Relaxed point defects in ZnGeF6 (R-3)

Each is one defect in a periodic cell, named by the atoms that it adds and removes. Nearby atoms may have rearranged, and its site needn't be the most stable one. Unless it was free, the lattice is the bulk crystal's, which may come from another functional.

F in place of one Zn atom (F49Ge8Zn7, charge -2, atomic moments summing to 1 μB), loosely relaxed in r2SCAN:
64
Lattice="-4.9617 -8.594 0 -9.9235 0 0 -4.9617 -2.8647 -8.8538" pbc="T T T"
Zn -17.356 -7.191 -8.841
Zn -12.38 -7.155 -8.784
Zn -9.936 -2.88 -8.833
F -14.23 -9.949 -7.669
F -16.351 -8.513 -7.655
F -14.044 -7.401 -7.661
F -9.045 -7.372 -7.65
F -6.839 -5.671 -7.655
F -8.95 -4.184 -7.662
F -9.21 -9.918 -7.624
F -11.381 -8.47 -7.645
F -11.733 -5.682 -7.607
F -13.855 -4.251 -7.64
F -11.518 -3.112 -7.618
F -6.659 -3.053 -7.51
Ge -9.873 -8.658 -6.63
Ge -14.873 -8.626 -6.618
Ge -12.457 -4.316 -6.613
Ge -7.451 -4.304 -6.612
F -15.702 -9.847 -5.568
F -13.388 -8.759 -5.594
F -15.509 -7.305 -5.573
F -10.513 -7.307 -5.581
F -8.345 -5.547 -5.635
F -10.751 -9.825 -5.534
F -8.417 -8.709 -5.5
F -13.274 -5.528 -5.511
F -10.976 -4.471 -5.544
F -5.994 -4.483 -5.532
F -13.025 -2.961 -5.528
F -8.131 -3.037 -5.459
Zn -9.905 -5.776 -4.395
Zn -7.432 -1.467 -4.396
Zn -12.376 -1.441 -4.38
Zn -5.013 -5.766 -4.35
F -6.838 -5.948 -3.519
F -13.757 -7.085 -3.41
F -11.695 -8.548 -3.26
F -11.395 -2.793 -3.274
F -6.737 -8.506 -3.197
F -8.906 -7.055 -3.208
F -11.512 -6.011 -3.227
F -9.316 -4.227 -3.224
F -4.339 -4.234 -3.199
F -6.423 -2.787 -3.23
F -9.064 -1.694 -3.238
F -4.116 -1.672 -3.241
Ge -12.403 -7.225 -2.192
Ge -7.365 -7.155 -2.17
Ge -9.934 -2.884 -2.157
Ge -4.954 -2.868 -2.178
F -5.581 -6.524 -1.749
F -8.466 -8.394 -1.296
F -13.242 -8.393 -1.218
F -13 -5.8 -1.216
F -10.759 -4.183 -1.152
F -8.416 -3.07 -1.162
F -5.621 -1.537 -1.156
F -10.926 -7.285 -1.119
F -8.015 -5.826 -1.134
F -5.786 -4.045 -1.096
F -3.474 -2.972 -1.143
F -10.6 -1.648 -1.141
F -6.36 -7.814 -0.65

F in place of one Ge atom (F49Ge7Zn8, charge +1), loosely relaxed in r2SCAN:
64
Lattice="-4.9617 -8.594 0 -9.9235 0 0 -4.9617 -2.8647 -8.8538" pbc="T T T"
F -14.288 -9.953 -7.688
F -9.3 -9.93 -7.682
F -11.395 -8.452 -7.713
F -16.361 -8.431 -7.693
F -14.008 -7.4 -7.687
F -9.052 -7.385 -7.669
F -11.792 -5.654 -7.67
F -6.834 -5.636 -7.718
F -13.877 -4.171 -7.683
F -8.934 -4.14 -7.66
F -11.552 -3.083 -7.703
F -6.602 -3.083 -7.68
Ge -14.89 -8.594 -6.641
Ge -9.925 -8.594 -6.641
Ge -12.406 -4.297 -6.641
Ge -7.445 -4.298 -6.641
F -15.77 -9.787 -5.595
F -10.802 -9.802 -5.615
F -13.418 -8.755 -5.59
F -8.455 -8.734 -5.571
F -10.553 -7.258 -5.6
F -15.491 -7.233 -5.595
F -13.26 -5.514 -5.581
F -8.289 -5.512 -5.603
F -5.956 -4.454 -5.623
F -10.937 -4.426 -5.599
F -8.056 -2.959 -5.565
F -13.02 -2.942 -5.612
Zn -14.882 -5.731 -4.429
Zn -9.927 -5.73 -4.424
Zn -7.444 -1.437 -4.418
Zn -2.492 -1.434 -4.417
F -11.789 -8.481 -3.289
F -6.823 -8.517 -3.264
F -13.892 -7.025 -3.267
F -6.599 -5.967 -3.282
F -4.368 -4.292 -3.344
F -11.378 -2.737 -3.29
F -6.498 -2.657 -3.305
F -9.062 -1.651 -3.264
F -4.025 -1.63 -3.308
F -8.922 -7.032 -3.246
F -11.562 -5.94 -3.243
F -9.297 -4.209 -3.243
Ge -12.408 -7.162 -2.215
Ge -7.443 -7.161 -2.215
Ge -9.927 -2.865 -2.215
F -4.969 -2.868 -2.21
F -13.253 -8.383 -1.187
F -10.922 -7.299 -1.163
F -5.966 -7.291 -1.182
F -8.063 -5.805 -1.165
F -10.792 -4.078 -1.165
F -10.556 -1.52 -1.185
F -8.289 -8.354 -1.147
F -13.027 -5.841 -1.143
F -5.906 -4.097 -1.128
F -3.435 -3.072 -1.123
F -8.475 -2.994 -1.139
F -5.562 -1.437 -1.088
Zn -9.93 -8.592 -0.003
Zn -7.437 -4.296 -0.009
Zn -2.487 -4.291 -0.013
Zn 0 0 -0.002

F in place of one Ge atom (F49Ge7Zn8, charge -1, atomic moments summing to 1.9 μB), loosely relaxed in r2SCAN:
64
Lattice="-4.9617 -8.594 0 -9.9235 0 0 -4.9617 -2.8647 -8.8538" pbc="T T T"
Zn -14.86 -11.435 -8.843
F -6.842 -5.654 -7.763
F -14.333 -9.894 -7.661
F -9.283 -9.914 -7.716
F -16.362 -8.332 -7.687
F -13.989 -7.367 -7.677
F -9.112 -7.346 -7.702
F -8.892 -4.203 -7.729
F -13.855 -4.143 -7.673
F -6.568 -3.102 -7.709
F -11.434 -8.501 -7.606
F -11.804 -5.663 -7.556
F -11.539 -3.044 -7.592
Ge -7.428 -4.327 -6.679
Ge -9.908 -8.585 -6.647
Ge -14.914 -8.513 -6.614
Ge -12.405 -4.267 -6.586
F -8.398 -8.672 -5.665
F -5.948 -4.47 -5.657
F -8.098 -2.972 -5.684
F -10.71 -9.823 -5.603
F -15.806 -9.701 -5.569
F -13.431 -8.752 -5.581
F -10.531 -7.26 -5.57
F -15.435 -7.151 -5.553
F -8.279 -5.526 -5.617
F -13.047 -2.917 -5.572
F -13.281 -5.454 -5.531
F -10.931 -4.407 -5.53
Zn -7.404 -1.476 -4.467
Zn -7.509 -9.988 -4.352
Zn -9.905 -5.735 -4.416
Zn -4.919 -5.545 -4.244
F -6.447 -3.012 -3.656
F -11.777 -8.515 -3.314
F -8.883 -7.032 -3.262
F -9.27 -4.215 -3.251
F -11.34 -2.707 -3.299
F -4.103 -1.247 -3.322
F -6.733 -8.446 -3.236
F -13.879 -7.052 -3.244
F -11.54 -5.975 -3.245
F -6.604 -5.911 -3.244
F -3.89 -4.235 -3.216
F -9.014 -1.667 -3.24
Ge -12.389 -7.212 -2.229
Ge -7.423 -7.145 -2.191
Ge -9.908 -2.864 -2.216
F -6.035 -2.281 -2.215
F -3.624 -3.279 -1.495
F -13.217 -8.453 -1.19
F -10.894 -7.33 -1.21
F -10.788 -4.07 -1.193
F -10.545 -1.515 -1.179
F -8.243 -8.367 -1.134
F -5.946 -7.253 -1.14
F -13.011 -5.948 -1.106
F -8.114 -5.845 -1.144
F -5.82 -4.447 -1.051
F -8.473 -3.001 -1.129
F -5.761 -1.572 -0.72
Zn -2.601 -4.259 -0.136
Zn -14.853 -8.589 -0.014
Zn -7.378 -4.279 -0.001

F in place of one Ge atom (F49Ge7Zn8, charge -3), loosely relaxed in r2SCAN:
64
Lattice="-4.9617 -8.594 0 -9.9235 0 0 -4.9617 -2.8647 -8.8538" pbc="T T T"
Zn -14.823 -11.391 -8.795
Zn -12.388 -7.215 -8.802
F -9.25 -9.919 -7.767
F -9.145 -7.314 -7.809
F -14.139 -9.932 -7.667
F -16.255 -8.495 -7.683
F -6.751 -5.638 -7.711
F -8.896 -4.206 -7.697
F -13.829 -4.124 -7.653
F -6.559 -3.077 -7.721
F -11.372 -8.502 -7.601
F -13.961 -7.391 -7.621
F -11.777 -5.625 -7.591
F -11.522 -3.006 -7.537
Ge -9.813 -8.573 -6.655
Ge -7.378 -4.36 -6.706
Ge -14.898 -8.604 -6.588
Ge -12.376 -4.261 -6.564
F -8.324 -8.6 -5.769
F -10.694 -9.831 -5.675
F -8.036 -2.995 -5.692
F -13.331 -8.701 -5.587
F -10.504 -7.236 -5.597
F -13.217 -5.521 -5.561
F -8.23 -5.526 -5.596
F -5.901 -4.412 -5.624
F -15.583 -9.82 -5.529
F -15.406 -7.195 -5.532
F -10.884 -4.434 -5.54
F -13.04 -3.001 -5.47
Zn -12.334 -10.042 -4.513
Zn -9.853 -5.743 -4.423
Zn -4.926 -5.639 -4.343
F -6.422 -2.962 -3.641
F -9.293 -9.518 -3.516
F -11.244 -2.749 -3.374
Zn -3.286 -2.387 -3.405
F -11.793 -8.466 -3.324
F -11.539 -5.939 -3.265
F -9.172 -4.221 -3.292
F -6.729 -8.477 -3.199
F -13.871 -7.033 -3.2
F -8.888 -6.976 -3.235
F -6.574 -5.915 -3.237
F -4.059 -4.282 -3.179
F -8.922 -1.71 -3.206
Ge -12.358 -7.171 -2.214
Ge -7.401 -7.194 -2.222
Ge -9.864 -2.913 -2.208
F -6.118 -2.187 -2.201
F -3.178 -2.558 -1.397
F -10.732 -4.1 -1.256
F -13.18 -8.399 -1.159
F -10.867 -7.297 -1.214
F -8.083 -5.887 -1.153
F -10.454 -1.506 -1.208
F -8.248 -8.374 -1.125
F -5.929 -7.25 -1.119
F -12.971 -5.877 -1.115
F -5.87 -4.435 -1.055
F -8.418 -3.031 -1.108
Zn -4.016 -4.148 -0.957
F -5.854 -1.437 -0.707
Zn -14.855 -8.598 -0.02

F in place of one Ge atom (F49Ge7Zn8, charge -2, atomic moments summing to 0.9 μB), loosely relaxed in r2SCAN:
64
Lattice="-4.9617 -8.594 0 -9.9235 0 0 -4.9617 -2.8647 -8.8538" pbc="T T T"
Zn -12.437 -7.208 -8.799
Zn -14.836 -11.357 -8.744
F -14.169 -9.873 -7.672
F -9.262 -9.916 -7.734
F -9.085 -7.358 -7.748
F -6.766 -5.63 -7.73
F -8.901 -4.199 -7.694
F -6.565 -3.07 -7.713
F -16.359 -8.491 -7.607
F -11.398 -8.485 -7.634
F -14.046 -7.353 -7.648
F -11.784 -5.626 -7.608
F -13.847 -4.12 -7.623
F -11.541 -3.021 -7.548
Ge -9.876 -8.582 -6.661
Ge -7.384 -4.362 -6.703
Ge -14.938 -8.568 -6.582
Ge -12.379 -4.279 -6.566
F -10.77 -9.821 -5.689
F -8.059 -3.003 -5.684
F -8.429 -8.723 -5.613
F -13.352 -8.623 -5.61
F -10.502 -7.241 -5.595
F -13.222 -5.523 -5.552
F -8.236 -5.541 -5.602
F -5.918 -4.416 -5.614
F -15.568 -9.809 -5.513
F -15.463 -7.181 -5.519
F -10.888 -4.442 -5.542
F -13.025 -3.003 -5.447
Zn -12.433 -10.01 -4.557
Zn -9.842 -5.724 -4.405
Zn -4.942 -5.655 -4.346
F -9.208 -9.612 -3.7
F -6.35 -2.855 -3.702
F -11.176 -2.767 -3.401
Zn -3.17 -2.53 -3.425
F -11.782 -8.473 -3.318
F -11.533 -5.94 -3.261
F -9.116 -4.213 -3.286
F -6.788 -8.516 -3.181
F -13.871 -7.037 -3.197
F -8.9 -7.018 -3.242
F -6.582 -5.932 -3.225
F -4.081 -4.294 -3.171
F -8.915 -1.682 -3.2
F -5.917 -2.108 -2.283
Ge -12.36 -7.171 -2.211
Ge -7.41 -7.196 -2.205
Ge -9.811 -2.912 -2.197
F -3.162 -2.575 -1.469
F -10.683 -4.102 -1.257
F -10.873 -7.304 -1.203
F -8.091 -5.882 -1.155
F -10.446 -1.519 -1.21
F -13.179 -8.392 -1.144
F -8.287 -8.381 -1.134
F -5.94 -7.261 -1.113
F -12.972 -5.862 -1.116
F -8.351 -2.987 -1.127
F -5.873 -4.347 -1.025
Zn -4.015 -4.15 -0.913
F -5.66 -1.481 -0.737
Zn -9.896 -0.016 -0.013

F in place of one Ge atom (F49Ge7Zn8, charge -4, atomic moments summing to 1 μB), loosely relaxed in r2SCAN:
64
Lattice="-4.9617 -8.594 0 -9.9235 0 0 -4.9617 -2.8647 -8.8538" pbc="T T T"
Zn -12.366 -7.317 -8.814
Zn -14.954 -11.177 -8.657
F -7.005 -5.662 -7.886
F -6.7 -3.112 -7.938
F -9.337 -7.332 -7.795
F -9.066 -4.18 -7.751
F -9.377 -9.935 -7.739
F -13.969 -7.259 -7.681
F -13.795 -4.067 -7.694
F -14.126 -9.809 -7.596
F -11.523 -8.598 -7.574
F -16.213 -8.388 -7.567
F -11.772 -5.557 -7.619
F -11.577 -2.874 -7.4
Ge -7.487 -4.362 -6.821
Ge -9.966 -8.6 -6.635
Ge -14.832 -8.425 -6.475
Ge -12.395 -4.234 -6.544
F -5.855 -4.476 -6.016
F -8.019 -3.066 -5.755
F -8.479 -8.623 -5.725
F -8.259 -5.592 -5.679
F -10.831 -9.842 -5.622
F -13.321 -8.457 -5.559
F -10.636 -7.243 -5.594
F -13.281 -5.432 -5.551
F -15.42 -6.993 -5.502
F -10.893 -4.433 -5.54
F -15.581 -9.635 -5.431
F -13.032 -2.954 -5.423
Zn -9.841 -5.777 -4.487
Zn -5.109 -5.281 -4.296
F -6.312 -3.701 -3.739
Zn -6.406 -1.789 -3.65
F -10.955 -2.719 -3.477
F -4.53 -1.23 -3.54
F -6.691 -6.238 -3.352
Zn -2.956 -2.247 -3.405
F -9.039 -7.146 -3.288
F -11.51 -5.851 -3.299
F -9.031 -4.352 -3.333
F -8.493 -1.878 -3.258
F -7.051 -8.803 -3.17
F -11.808 -8.378 -3.19
F -13.893 -6.817 -3.207
F -3.864 -4.155 -3.187
Ge -7.561 -7.352 -2.255
Ge -9.595 -2.956 -2.298
Ge -12.409 -6.985 -2.201
F -5.713 -2.524 -1.733
F -2.973 -2.527 -1.443
F -10.184 -1.509 -1.357
F -10.53 -4.063 -1.317
F -6.061 -7.474 -1.244
F -8.152 -5.983 -1.219
F -8.479 -8.438 -1.14
F -13.28 -8.166 -1.128
F -10.936 -7.051 -1.148
F -12.981 -5.652 -1.125
Zn -4.176 -3.927 -1.079
F -8.195 -3.099 -1.146
F -5.835 -4.845 -1.048
F -6.143 -0.962 -0.764
Zn -9.94 -0.028 -0.02

F in place of one Ge atom (F49Ge7Zn8, charge +2, atomic moments summing to 1 μB), loosely relaxed in r2SCAN:
64
Lattice="-4.9617 -8.594 0 -9.9235 0 0 -4.9617 -2.8647 -8.8538" pbc="T T T"
Zn -4.965 -2.866 -8.852
Zn -14.867 -11.403 -8.822
Zn -17.349 -7.201 -8.828
Zn -12.445 -7.155 -8.832
F -14.214 -9.908 -7.692
F -9.301 -9.936 -7.709
F -16.359 -8.499 -7.692
F -11.398 -8.45 -7.694
F -9.062 -7.386 -7.672
F -14.065 -7.349 -7.679
F -11.795 -5.656 -7.682
F -6.837 -5.636 -7.705
F -13.88 -4.17 -7.687
F -8.922 -4.142 -7.673
F -11.552 -3.091 -7.705
F -6.588 -3.078 -7.693
Ge -14.884 -8.591 -6.643
Ge -9.928 -8.596 -6.641
Ge -12.41 -4.3 -6.642
Ge -7.45 -4.295 -6.642
F -15.706 -9.833 -5.609
F -10.789 -9.806 -5.61
F -13.413 -8.68 -5.592
F -8.454 -8.74 -5.591
F -15.559 -7.272 -5.594
F -10.551 -7.256 -5.573
F -13.268 -5.51 -5.581
F -8.308 -5.517 -5.59
F -5.976 -4.451 -5.611
F -10.937 -4.437 -5.603
F -8.061 -2.957 -5.578
F -13.02 -2.946 -5.604
Zn -17.323 -10.028 -4.457
Zn -12.429 -9.985 -4.456
Zn -14.915 -5.778 -4.457
Zn -9.926 -5.73 -4.427
F -4.158 -4.301 -3.396
F -6.602 -2.835 -3.357
F -4.128 -1.457 -3.351
F -11.786 -8.498 -3.261
F -6.836 -8.512 -3.269
F -13.875 -7.02 -3.266
F -6.586 -5.954 -3.26
F -11.541 -5.937 -3.257
F -9.301 -4.216 -3.27
F -11.396 -2.728 -3.256
F -9.068 -1.657 -3.262
F -8.923 -7.017 -3.245
Ge -12.409 -7.161 -2.214
Ge -7.444 -7.162 -2.213
Ge -9.927 -2.864 -2.216
F -4.962 -2.87 -2.215
F -13.278 -8.384 -1.173
F -8.305 -8.362 -1.163
F -10.942 -7.299 -1.161
F -5.968 -7.3 -1.176
F -13.03 -5.824 -1.166
F -8.056 -5.807 -1.152
F -10.785 -4.072 -1.167
F -8.457 -3.001 -1.173
F -10.553 -1.516 -1.155
F -5.782 -4.293 -1.078
F -3.329 -2.893 -1.075
F -5.763 -1.425 -1.038

Zn in place of one F atom (F47Ge8Zn9, charge +1), loosely relaxed in r2SCAN:
64
Lattice="-4.9617 -8.594 0 -9.9235 0 0 -4.9617 -2.8647 -8.8538" pbc="T T T"
Zn -12.386 -7.195 -8.84
Zn -17.992 -9.964 -7.851
F -11.844 -5.546 -7.756
F -14.285 -9.951 -7.679
F -16.412 -8.534 -7.69
F -11.35 -8.481 -7.747
F -14.083 -7.403 -7.701
F -8.993 -7.239 -7.706
F -6.716 -5.536 -7.686
F -8.909 -4.186 -7.679
F -13.928 -4.057 -7.676
F -11.661 -2.945 -7.698
F -6.634 -3.006 -7.647
Ge -9.806 -8.685 -6.734
Ge -14.868 -8.606 -6.614
Ge -12.449 -4.302 -6.622
Ge -7.445 -4.272 -6.602
F -10.499 -7.339 -5.676
F -10.733 -9.852 -5.613
F -15.742 -9.815 -5.599
F -13.399 -8.71 -5.579
F -15.521 -7.255 -5.605
F -13.303 -5.509 -5.606
F -8.246 -5.531 -5.596
F -10.95 -4.439 -5.647
F -5.966 -4.362 -5.564
F -8.122 -2.956 -5.58
F -13.036 -2.903 -5.633
F -8.351 -8.658 -5.471
Zn -9.918 -5.848 -4.511
Zn -7.382 -1.444 -4.466
Zn -5.007 -5.714 -4.406
Zn -7.439 -9.975 -4.321
F -11.562 -5.97 -3.27
F -9.307 -4.306 -3.318
F -4.331 -4.191 -3.252
F -11.388 -2.796 -3.337
F -9.054 -1.716 -3.272
F -4.177 -1.619 -3.274
F -11.841 -8.539 -3.188
F -6.718 -8.465 -3.204
F -8.917 -7.081 -3.235
F -13.911 -7.005 -3.178
F -6.614 -5.905 -3.231
F -6.473 -2.76 -3.236
Ge -9.912 -2.964 -2.289
Ge -12.402 -7.15 -2.214
Ge -7.437 -7.141 -2.204
Ge -4.986 -2.848 -2.22
F -10.617 -1.632 -1.25
F -8.215 -8.409 -1.158
F -10.802 -4.14 -1.22
F -8.488 -3.066 -1.178
F -3.47 -2.891 -1.225
F -5.616 -1.508 -1.154
F -10.953 -7.318 -1.131
F -5.952 -7.24 -1.128
F -8.102 -5.845 -1.145
F -5.777 -4.063 -1.144
F -13.29 -8.272 -1.003
F -12.977 -5.851 -1.042
Zn -0.221 -0.151 -0.109
Zn -2.47 -4.102 -0.018
Zn -4.882 -0.029 -0.029

Zn in place of one F atom (F47Ge8Zn9, charge +3), loosely relaxed in r2SCAN:
64
Lattice="-4.9617 -8.594 0 -9.9235 0 0 -4.9617 -2.8647 -8.8538" pbc="T T T"
Zn -17.386 -10.033 -8.227
F -11.582 -8.488 -7.791
F -14.403 -9.91 -7.662
F -14.08 -7.367 -7.661
F -11.85 -5.643 -7.65
F -13.861 -4.021 -7.66
F -11.511 -3.085 -7.687
F -9.327 -9.884 -7.553
F -16.456 -8.399 -7.625
F -6.724 -5.549 -7.614
F -8.908 -4.235 -7.609
F -6.668 -2.983 -7.609
F -8.992 -7.483 -7.473
Ge -10.231 -8.482 -6.713
Ge -14.854 -8.548 -6.558
Ge -12.431 -4.325 -6.576
Ge -7.438 -4.257 -6.545
F -15.867 -9.729 -5.609
F -13.378 -8.743 -5.559
F -15.499 -7.217 -5.552
F -10.584 -7.198 -5.559
F -10.935 -4.424 -5.581
F -12.96 -2.843 -5.637
F -10.661 -9.686 -5.503
F -13.302 -5.463 -5.52
F -8.229 -5.522 -5.53
F -5.949 -4.298 -5.535
F -8.13 -2.928 -5.538
Zn -9.86 -5.643 -4.37
Zn -5.027 -5.647 -4.371
Zn -7.492 -1.472 -4.333
Zn -12.283 -1.583 -4.184
F -6.833 -8.459 -3.342
F -8.948 -7.059 -3.257
F -9.204 -1.618 -3.256
F -4.112 -1.644 -3.271
F -11.83 -8.515 -3.178
F -13.913 -6.97 -3.183
F -11.526 -5.915 -3.199
F -6.637 -5.886 -3.228
F -9.144 -4.205 -3.178
F -4.305 -4.188 -3.169
F -11.388 -3.011 -3.236
F -6.45 -2.746 -3.233
Ge -12.417 -7.118 -2.248
Ge -7.451 -7.143 -2.235
Ge -9.909 -2.906 -2.196
Ge -4.981 -2.836 -2.186
F -8.206 -8.43 -1.2
F -5.961 -7.294 -1.188
F -10.738 -1.608 -1.223
F -5.603 -1.467 -1.178
F -8.115 -5.859 -1.144
F -10.66 -4.143 -1.096
F -5.806 -4.023 -1.088
F -3.5 -2.887 -1.122
F -8.464 -2.79 -1.126
F -13.308 -8.222 -0.993
F -11.032 -7.323 -1.023
F -12.954 -5.811 -1.001
Zn -7.568 -4.215 -0.12
Zn -0.241 -0.154 -0.057
Zn -2.404 -4.043 -0.019
Zn -4.759 -0.092 -0.007

Zn in place of one F atom (F47Ge8Zn9, charge -1), loosely relaxed in r2SCAN:
64
Lattice="-4.9617 -8.594 0 -9.9235 0 0 -4.9617 -2.8647 -8.8538" pbc="T T T"
Zn -12.414 -7.172 -8.822
Zn -14.8 -2.932 -8.821
Zn -18.352 -9.998 -7.89
F -9.066 -6.95 -7.814
F -14.323 -9.944 -7.702
F -16.495 -8.56 -7.676
F -14.19 -7.399 -7.733
F -6.722 -5.585 -7.675
F -8.917 -4.193 -7.679
F -11.567 -3.139 -7.686
F -6.645 -3.061 -7.69
F -11.579 -8.424 -7.648
F -11.686 -5.679 -7.648
F -13.875 -4.508 -7.58
Ge -9.879 -8.511 -6.654
Ge -14.947 -8.616 -6.643
Ge -12.387 -4.388 -6.595
Ge -7.429 -4.277 -6.634
F -15.758 -9.853 -5.61
F -13.485 -8.701 -5.595
F -15.581 -7.266 -5.615
F -10.581 -7.159 -5.582
F -8.227 -5.506 -5.576
F -10.901 -4.395 -5.566
F -5.951 -4.378 -5.573
F -13.024 -2.974 -5.629
F -8.117 -2.972 -5.583
F -10.8 -9.855 -5.532
F -13.16 -5.579 -5.459
F -8.277 -8.535 -5.299
Zn -12.38 -10.006 -4.467
Zn -4.988 -5.744 -4.453
Zn -7.471 -9.975 -4.359
Zn -9.874 -5.76 -4.43
F -11.643 -8.386 -3.471
F -13.852 -6.993 -3.28
F -6.606 -5.932 -3.274
F -4.36 -4.204 -3.287
F -11.399 -2.726 -3.274
F -9.072 -1.689 -3.303
F -4.206 -1.641 -3.294
F -6.726 -8.503 -3.151
F -8.907 -7.042 -3.207
F -11.521 -5.865 -3.203
F -9.306 -4.223 -3.247
F -6.511 -2.763 -3.224
Ge -12.335 -7.196 -2.298
Ge -7.422 -7.142 -2.179
Ge -9.921 -2.866 -2.224
Ge -5.002 -2.872 -2.239
F -13.076 -8.596 -1.497
F -3.457 -2.921 -1.298
F -10.882 -7.328 -1.195
F -8.114 -5.792 -1.184
F -10.812 -4.059 -1.169
F -5.794 -4.093 -1.176
F -8.461 -3.016 -1.16
F -10.541 -1.528 -1.177
F -5.616 -1.544 -1.164
F -8.271 -8.381 -1.143
F -5.978 -7.212 -1.131
F -12.975 -5.927 -1.109
Zn -2.531 -4.168 -0.02
Zn -4.937 -0.049 -0.014

Zn in place of one F atom (F47Ge8Zn9, charge -3), loosely relaxed in r2SCAN:
64
Lattice="-4.9617 -8.594 0 -9.9235 0 0 -4.9617 -2.8647 -8.8538" pbc="T T T"
Zn -12.411 -7.158 -8.796
Zn -7.539 -7.08 -8.828
Zn -14.823 -2.926 -8.794
Zn -9.854 -2.862 -8.838
Zn -18.381 -9.982 -7.939
F -16.948 -8.71 -7.912
F -13.954 -10.162 -7.793
F -13.988 -7.073 -7.763
F -9.165 -6.938 -7.803
F -11.539 -8.457 -7.677
F -6.737 -5.612 -7.663
F -8.928 -4.279 -7.667
F -11.576 -3.115 -7.706
F -6.679 -3.096 -7.718
F -11.611 -5.622 -7.648
F -13.848 -4.485 -7.611
Ge -14.898 -8.608 -6.671
Ge -9.894 -8.559 -6.64
Ge -12.374 -4.362 -6.61
Ge -7.44 -4.297 -6.631
F -13.07 -2.981 -5.655
F -10.624 -7.189 -5.576
F -10.89 -4.368 -5.562
F -5.952 -4.31 -5.588
F -8.13 -3.019 -5.555
F -10.803 -9.911 -5.515
F -13.346 -8.631 -5.46
F -13.126 -5.53 -5.451
F -8.216 -5.53 -5.549
F -15.706 -10.167 -5.428
F -15.693 -7.091 -5.442
F -8.351 -8.541 -5.229
Zn -12.426 -9.991 -4.479
Zn -9.893 -5.764 -4.475
Zn -4.987 -5.723 -4.45
Zn -17.284 -9.954 -4.415
F -11.558 -8.421 -3.401
F -13.823 -7.051 -3.349
F -4.374 -4.199 -3.28
F -9.113 -1.707 -3.283
F -4.133 -1.668 -3.304
F -6.685 -8.441 -3.18
F -8.909 -6.998 -3.23
F -11.511 -5.884 -3.245
F -6.617 -5.834 -3.184
F -9.343 -4.24 -3.248
F -11.465 -2.77 -3.157
F -6.488 -2.711 -3.224
Ge -12.343 -7.203 -2.321
Ge -7.429 -7.122 -2.191
Ge -9.941 -2.888 -2.195
Ge -4.982 -2.839 -2.24
F -13.089 -8.602 -1.512
F -8.279 -8.442 -1.27
F -13.093 -5.884 -1.297
F -3.462 -2.945 -1.265
F -10.925 -7.284 -1.179
F -8.142 -5.81 -1.165
F -5.812 -4.037 -1.176
F -8.42 -2.995 -1.237
F -5.566 -1.492 -1.173
F -6.007 -7.212 -1.117
F -10.796 -4.08 -1.119
F -10.542 -1.541 -1.137

Zn in place of one F atom (F47Ge8Zn9, charge +2, atomic moments summing to 0.8 μB), loosely relaxed in r2SCAN:
64
Lattice="-4.9617 -8.594 0 -9.9235 0 0 -4.9617 -2.8647 -8.8538" pbc="T T T"
Zn -12.375 -7.165 -8.841
Zn -5.181 -2.965 -8.842
Zn -17.406 -9.986 -8.257
F -9.321 -10.049 -7.716
F -16.42 -8.391 -7.654
F -9.002 -7.374 -7.695
F -13.857 -4.107 -7.664
F -11.53 -3.049 -7.688
F -14.381 -9.918 -7.641
F -11.389 -8.442 -7.64
F -14.032 -7.382 -7.641
F -11.781 -5.603 -7.641
F -6.726 -5.532 -7.621
F -8.942 -4.252 -7.63
F -6.737 -2.991 -7.62
Ge -14.87 -8.541 -6.564
Ge -12.425 -4.313 -6.579
Ge -7.473 -4.266 -6.552
Ge -9.992 -8.486 -6.5
F -15.891 -9.72 -5.617
F -15.531 -7.194 -5.576
F -10.947 -4.35 -5.557
F -13 -2.848 -5.642
F -10.852 -9.805 -5.514
F -13.449 -8.729 -5.503
F -10.67 -7.107 -5.509
F -13.282 -5.466 -5.515
F -8.248 -5.548 -5.543
F -5.984 -4.297 -5.53
F -8.207 -2.978 -5.527
Zn -9.897 -5.654 -4.386
Zn -5.026 -5.645 -4.39
Zn -7.487 -1.487 -4.372
Zn -12.327 -1.569 -4.215
F -6.849 -8.461 -3.347
F -4.172 -1.614 -3.33
F -11.799 -8.495 -3.219
F -13.913 -6.977 -3.226
F -8.952 -7.041 -3.226
F -11.544 -5.887 -3.18
F -6.634 -5.888 -3.236
F -9.199 -4.247 -3.152
F -4.31 -4.162 -3.214
F -11.362 -2.918 -3.205
F -6.491 -2.77 -3.205
F -9.124 -1.665 -3.198
Ge -12.422 -7.133 -2.27
Ge -7.446 -7.142 -2.229
Ge -4.991 -2.815 -2.215
Ge -9.884 -2.923 -2.14
F -8.216 -8.428 -1.198
F -5.948 -7.312 -1.221
F -3.466 -2.812 -1.222
F -10.636 -1.583 -1.166
F -5.613 -1.455 -1.19
F -13.274 -8.276 -1.074
F -8.062 -5.865 -1.105
F -10.738 -4.116 -1.068
F -5.746 -4.024 -1.101
F -8.437 -2.952 -1.07
F -11.02 -7.308 -1.029
F -12.973 -5.832 -1.042
Zn -2.509 -4.009 -0.012
Zn -4.781 -0.074 -0.008
